Cs6YSc2As3Se3 (P-62m)

Cs6YSc2As3Se3 was built from Cs2YAsSe (P-6m2; itself a randomly generated crystal) by replacing 66.7% of the Y by Sc in an ordered pattern.

The geometry is from PBEsol (VASP, 450 eV cutoff) under symmetry constraints. Single-point runs followed with the hybrid PBE0 (VASP). Values from the machine-learned potential PET-OMAD-S follow a separate relaxation.

Computing times, on virtual CPUs of a shared server
Method | k-points | One run
PBEsol (VASP) | 4×4×3 | 5.8 min on 2 CPUs
PBE0 (VASP) | 2×2×1 | 7.1 min on 2 CPUs
PET-OMAD-S | n/a | under 1 s on 1 CPU
One run is the wall time to compute the 15-atom cell from scratch, at fixed geometry with those k-points, plus any analysis of its bands, orbitals and charges, which differs between methods.

A machine-learned potential finds that this structure, once disturbed, distorts and gains at least 25 meV per atom.

Method | Band gap (eV) | Formation energy (eV/atom) | Volume per atom (Å³)
PBEsol | 0.00 | −0.631 | 40.05
PBE0 | 0.90 | n/a | n/a
PET-OMAD-S | n/a | −0.647 | 41.05

It has no band gap in PBEsol.

At 0 K, PET-OMAD-S finds it unstable, with imaginary vibration at the zone centre (down to 26i cm⁻¹).

Hexagonal, P-62m (No. 189), with a = 7.947 Å, c = 10.983 Å
As 3g (0, 0.6529, 1/2)
Se 3f (0, 0.6665, 0)
Sc 2d (1/3, 2/3, 1/2)
Y 1b (0, 0, 1/2)
Cs 6i (0, 0.3352, 0.1852)

Cs has 3 Se at 3.33 to 3.35 Å; Y has 3 As at 2.76 Å; Sc has 3 As at 2.60 Å.